Trigonal Ba3P2O2Te6 from first principles

Ba3P2O2Te6 was built from Ba3P2O2S6 (P-3m1; itself a constructed crystal) by replacing S by Te.

Method
VASP relaxed the cell in r2SCAN, with PBE PAW potentials (O, P, Te, Ba_sv_GW), a 520 eV cutoff, Gaussian smearing of 0.02 eV. That geometry also served for the hybrid HSE06 (VASP). A copy was also relaxed with PBEsol (VASP) and the machine-learned potential MACE-MPA-0.

Computing times, on virtual CPUs of a shared Intel Xeon server
Method | k-points | One run
r2SCAN (VASP) | 5×5×4 | not given
r2SCAN (GPAW) | 5×5×4 | 22 min on 8 CPUs
PBEsol (VASP) | 5×5×4 | not given
mBJ (VASP) | 5×5×4 | not given
r2SCAN-L (VASP) | 5×5×4 | not given
TPSSh (VASP) | 3×3×2 | not given
HSE06 (VASP) | 3×3×2 | not given
MACE-MPA-0 | n/a | under 1 s on 1 CPU
One run is the wall time to compute the 13-atom cell from scratch, at fixed geometry with those k-points, plus any analysis of its bands, orbitals and charges, which differs between methods.

A machine-learned potential finds that this structure, once disturbed, distorts and gains at least 16 meV per atom. Spin-orbit coupling is left out of the properties listed below, though the crystal holds Te. The formation energy's elemental references include orthorhombic P.

Structure
data_Ba3P2O2Te6
_symmetry_space_group_name_H-M 'P-3m1'
_symmetry_Int_Tables_number 164
_cell_length_a 7.974
_cell_length_b 7.974
_cell_length_c 8.256
_cell_angle_alpha 90
_cell_angle_beta 90
_cell_angle_gamma 120
loop_
_atom_site_label
_atom_site_fract_x
_atom_site_fract_y
_atom_site_fract_z
O1 0.3333 0.6667 0.0198
P1 0.6667 0.3333 0.1637
Te1 0.3477 0.1738 0.2963
Ba1 0 0 0
Ba2 0.3333 0.6667 0.3321

Properties
Band gap (eV): r2SCAN gives 0.02, HSE06 gives 0.45, PBEsol gives 0.00
Formation energy (eV/atom): r2SCAN gives −1.376, PBEsol gives −1.190, MACE-MPA-0 gives −1.263
Volume per atom (Å³): r2SCAN gives 34.98, PBEsol gives 32.67, MACE-MPA-0 gives 34.67

The r2SCAN gap is so narrow that the bands may be crossed or inverted.

Stability
At 0 K, MACE-MPA-0 finds it unstable against strain.